Relaxed structures: Y3PO3

One point defect at a time was put into Y3PO3: O vacancy (site 3 of 3); P vacancy; O interstitial. The perfect cell has 28 atoms. Its lattice was held, and the atoms relaxed.

A neutral O vacancy (site 3 of 3) in Y3PO3 (P-1), 28-atom cell, relaxed in r2SCAN:
27
Lattice="6.4022 -1.8494 -0.0233 0 -7.3974 -0.0001 -0.9144 -1.8495 -10.1098" pbc="T T T"
O 1.118 -7.39 -9.971
O 1.138 -3.709 -9.978
Y 3.255 -7.454 -8.958
Y 3.235 -3.642 -8.933
O 5.212 -7.436 -8.062
O 5.214 -3.657 -8.057
Y -0.031 -3.7 -8.021
Y 0.084 -7.391 -7.927
P 2.207 -9.248 -6.912
P 2.208 -5.543 -6.915
O 5.655 -9.244 -5.951
O 5.648 -5.55 -5.995
Y 4.511 -7.396 -5.636
Y 4.515 -3.698 -5.643
Y 0.989 -7.387 -4.483
Y 0.993 -3.709 -4.542
O -0.162 -5.538 -4.164
O -0.151 -1.859 -4.174
P 3.282 -5.54 -3.2
P 3.282 -1.86 -3.204
Y 5.422 -7.402 -2.182
Y 5.456 -3.699 -2.212
O 0.285 -7.396 -2.083
O 0.259 -3.704 -2.064
Y 2.199 -3.701 -1.155
Y 2.241 -7.396 -1.138
O 4.385 -7.4 -0.151

A neutral O vacancy (site 3 of 3) in Y3PO3 (P-1), 28-atom cell, relaxed in PBEsol:
27
Lattice="6.357 -1.8353 -0.0212 0.0002 -7.3403 -0.0002 -0.9109 -1.8353 -10.0272" pbc="T T T"
O 1.113 -7.33 -9.895
O 1.133 -3.684 -9.903
Y 3.226 -7.401 -8.877
Y 3.205 -3.611 -8.85
O 5.17 -7.379 -7.989
Y -0.038 -3.672 -7.957
O 5.172 -3.628 -7.981
Y 0.081 -7.333 -7.86
P 2.187 -9.176 -6.843
P 2.185 -5.501 -6.84
O 5.611 -9.172 -5.898
O 5.605 -5.507 -5.942
Y 4.47 -7.339 -5.583
Y 4.474 -3.67 -5.591
Y 0.987 -7.329 -4.451
Y 0.99 -3.681 -4.508
O -0.161 -5.496 -4.132
O -0.151 -1.844 -4.142
P 3.262 -5.496 -3.187
P 3.26 -1.847 -3.192
Y 5.385 -7.346 -2.162
Y 5.421 -3.67 -2.193
O 0.285 -7.339 -2.072
O 0.259 -3.675 -2.056
Y 2.187 -3.673 -1.153
Y 2.23 -7.34 -1.131
O 4.355 -7.344 -0.141

A neutral P vacancy in Y3PO3 (P-1), 28-atom cell, spin-polarized, relaxed in r2SCAN:
27
Lattice="6.4022 -1.8494 -0.0233 0 -7.3974 -0.0001 -0.9144 -1.8495 -10.1098" pbc="T T T"
O 1.061 -7.346 -9.996
O 1.063 -3.758 -10.029
Y 3.188 -7.368 -8.998
Y 3.216 -3.727 -9.032
O 5.143 -7.404 -8.065
O 5.179 -3.684 -8.057
Y -0.027 -7.369 -7.998
Y -0.011 -3.717 -8.021
P 2.184 -5.472 -6.926
O 5.676 -9.249 -5.977
O 5.725 -5.537 -5.982
Y 4.539 -7.376 -5.584
Y 4.582 -3.717 -5.613
Y 1.045 -7.374 -4.469
Y 1.016 -3.741 -4.465
O -0.086 -1.852 -4.17
O -0.137 -5.546 -4.129
P 3.301 -5.575 -3.223
P 3.303 -1.866 -3.248
Y 5.419 -7.408 -2.16
Y 5.453 -3.698 -2.192
O 0.263 -3.712 -2.064
O 0.256 -7.396 -1.994
Y 2.248 -3.705 -1.201
Y 2.221 -7.401 -1.09
O 4.404 -3.722 -0.157
O 4.383 -7.38 -0.118

A neutral P vacancy in Y3PO3 (P-1), 28-atom cell, spin-polarized, relaxed in PBEsol:
27
Lattice="6.357 -1.8353 -0.0212 0.0002 -7.3403 -0.0002 -0.9109 -1.8353 -10.0272" pbc="T T T"
O 1.044 -7.311 -9.93
O 1.077 -3.703 -9.922
Y 3.145 -7.303 -8.918
Y 3.205 -3.713 -8.949
O 5.09 -7.33 -7.982
O 5.16 -3.677 -7.982
Y -0.058 -7.306 -7.944
Y -0.004 -3.711 -7.934
P 2.155 -5.489 -6.852
O 5.629 -9.172 -5.925
O 5.686 -5.503 -5.916
Y 4.536 -3.691 -5.565
Y 4.51 -7.315 -5.533
Y 1.019 -7.308 -4.436
Y 1.031 -3.703 -4.427
O -0.136 -5.5 -4.092
O -0.082 -1.837 -4.145
P 3.272 -1.83 -3.262
P 3.279 -5.521 -3.211
Y 5.404 -3.666 -2.185
Y 5.386 -7.342 -2.129
O 0.251 -7.337 -2
O 0.261 -3.673 -2.043
Y 2.236 -3.666 -1.182
Y 2.218 -7.348 -1.114
O 4.376 -3.691 -0.159
O 4.352 -7.328 -0.093

A neutral O interstitial in Y3PO3 (P-1), 28-atom cell, relaxed in r2SCAN:
29
Lattice="6.4022 -1.8494 -0.0233 0 -7.3974 -0.0001 -0.9144 -1.8495 -10.1098" pbc="T T T"
O 1.112 -3.795 -10.051
O 1.136 -7.412 -9.901
Y 3.372 -3.739 -9.217
Y 3.192 -7.473 -8.875
O 5.369 -3.69 -8.369
Y -0.053 -3.762 -8.063
O 5.18 -7.522 -8.014
Y 0.116 -7.46 -7.888
P 2.245 -4.919 -6.949
P 2.239 -2.592 -6.938
O 2.224 -7.46 -6.679
O 5.638 -9.35 -5.969
O 5.575 -5.593 -5.998
Y 4.484 -7.478 -5.666
Y 4.475 -3.765 -5.491
Y 1.078 -7.463 -4.63
Y 0.946 -3.778 -4.512
O -0.143 -5.666 -4.186
O -0.096 -1.872 -4.122
P 3.248 -5.628 -3.262
P 3.265 -1.901 -3.203
Y 5.385 -7.452 -2.213
O 0.275 -3.795 -2.058
Y 5.489 -3.775 -2.142
O 0.13 -7.432 -1.781
Y 2.254 -3.788 -1.175
Y 2.173 -7.427 -1.09
O 4.327 -7.341 -0.186
O 4.417 -3.87 -0.145

A neutral O interstitial in Y3PO3 (P-1), 28-atom cell, relaxed in PBEsol:
29
Lattice="6.357 -1.8353 -0.0212 0.0002 -7.3403 -0.0002 -0.9109 -1.8353 -10.0272" pbc="T T T"
O 1.104 -3.761 -9.968
O 1.119 -7.361 -9.832
Y 3.331 -3.713 -9.128
Y 3.165 -7.415 -8.802
O 5.301 -3.662 -8.234
Y -0.056 -3.736 -7.994
O 5.141 -7.466 -7.942
Y 0.116 -7.399 -7.817
P 2.219 -4.911 -6.882
P 2.212 -2.549 -6.873
O 2.204 -7.403 -6.624
O 5.601 -9.266 -5.907
O 5.546 -5.56 -5.944
Y 4.448 -7.418 -5.611
Y 4.453 -3.738 -5.483
Y 1.066 -7.402 -4.57
Y 0.949 -3.748 -4.473
O -0.143 -5.617 -4.149
O -0.099 -1.861 -4.101
P 3.228 -5.583 -3.249
P 3.246 -1.885 -3.183
Y 5.352 -7.393 -2.191
O 0.274 -3.76 -2.05
Y 5.439 -3.745 -2.138
O 0.144 -7.378 -1.805
Y 2.239 -3.757 -1.166
Y 2.17 -7.372 -1.093
O 4.302 -7.288 -0.179
O 4.385 -3.839 -0.141
